Relaxed structures: Cr(110) on S-ended Ti2SC(0001) (211 MAX structure)

The metal film is strained to fit the substrate, and the learned potential PET-MAD placed it. DFT then relaxed the substrate's upper half and the film's two nearest planes, with the rest of the film rigid.

The strained film alone (48 Cr atoms), relaxed in r2SCAN+rVV10:
48
Lattice="4.7932 -2.7673 0 6.3909 11.0693 0 0 0 28.439" pbc="T T F"
Cr 3.204 -1.238 17.173
Cr 5.468 -0.085 17.173
Cr 0.808 0.146 17.173
Cr 3.071 1.299 17.173
Cr 5.335 2.452 17.173
Cr 7.598 3.605 17.173
Cr 2.938 3.836 17.173
Cr 5.201 4.989 17.173
Cr 7.465 6.142 17.173
Cr 9.728 7.295 17.173
Cr 5.068 7.526 17.173
Cr 7.332 8.679 17.173
Cr 4.402 -1.93 19.268
Cr 2.006 -0.546 19.268
Cr 4.269 0.607 19.268
Cr 6.533 1.76 19.268
Cr 1.873 1.991 19.268
Cr 4.136 3.144 19.268
Cr 6.4 4.297 19.268
Cr 8.663 5.45 19.268
Cr 4.003 5.681 19.268
Cr 6.266 6.834 19.268
Cr 8.53 7.987 19.268
Cr 6.133 9.37 19.268
Cr 3.204 -1.238 21.363
Cr 5.468 -0.085 21.363
Cr 0.807 0.146 21.363
Cr 3.071 1.299 21.363
Cr 5.334 2.452 21.363
Cr 7.598 3.605 21.363
Cr 2.938 3.836 21.363
Cr 5.201 4.989 21.363
Cr 7.465 6.142 21.363
Cr 9.728 7.295 21.363
Cr 5.068 7.525 21.363
Cr 7.331 8.678 21.363
Cr 4.402 -1.93 23.446
Cr 2.006 -0.546 23.446
Cr 4.269 0.607 23.446
Cr 6.533 1.76 23.446
Cr 1.873 1.991 23.446
Cr 4.136 3.144 23.446
Cr 6.399 4.297 23.446
Cr 8.663 5.45 23.446
Cr 4.003 5.68 23.446
Cr 6.266 6.833 23.446
Cr 8.53 7.987 23.446
Cr 6.133 9.37 23.446

The substrate's slab alone (16 C, 16 S and 32 Ti atoms), relaxed in r2SCAN+rVV10:
64
Lattice="4.7932 -2.7673 0 6.3909 11.0693 0 0 0 28.439" pbc="T T F"
Ti 3.195 -1.845 5.5
Ti 1.597 0.923 5.5
Ti 4.793 0.923 5.5
Ti 3.195 3.69 5.5
Ti 6.39 3.69 5.5
Ti 4.793 6.457 5.5
Ti 7.988 6.457 5.5
Ti 6.39 9.225 5.5
C 0 0 6.503
C 3.195 0 6.503
C 1.598 2.768 6.503
C 4.793 2.768 6.503
C 3.195 5.535 6.503
C 6.391 5.535 6.503
C 4.793 8.302 6.503
C 7.989 8.302 6.503
Ti 1.598 -0.922 7.686
Ti 4.793 -0.922 7.686
Ti 3.196 1.845 7.686
Ti 6.391 1.845 7.686
Ti 4.793 4.612 7.686
Ti 7.989 4.612 7.686
Ti 6.391 7.38 7.686
Ti 9.586 7.38 7.686
S 3.196 -1.845 9.363
S 1.598 0.922 9.363
S 4.793 0.922 9.363
S 3.196 3.69 9.363
S 6.391 3.69 9.363
S 4.793 6.457 9.363
S 7.989 6.457 9.363
S 6.391 9.224 9.363
Ti 1.597 -0.922 11.066
Ti 4.792 -0.923 11.066
Ti 3.195 1.846 11.066
Ti 6.39 1.845 11.066
Ti 4.792 4.612 11.066
Ti 7.988 4.612 11.066
Ti 6.39 7.379 11.066
Ti 9.586 7.379 11.066
C -0.001 0 12.155
C 3.195 0 12.155
C 1.598 2.767 12.155
C 4.792 2.768 12.155
C 3.196 5.535 12.155
C 6.39 5.535 12.155
C 4.793 8.302 12.154
C 7.989 8.302 12.154
Ti 3.194 -1.844 13.41
Ti 1.596 0.923 13.41
Ti 4.792 0.922 13.409
Ti 3.193 3.691 13.412
Ti 6.39 3.69 13.408
Ti 4.792 6.458 13.411
Ti 7.987 6.457 13.41
Ti 6.391 9.224 13.409
S 1.599 -0.925 14.915
S 4.795 -0.925 14.916
S 3.198 1.842 14.916
S 6.397 1.841 14.916
S 4.796 4.609 14.916
S 7.993 4.61 14.916
S 6.393 7.379 14.914
S 9.587 7.379 14.913
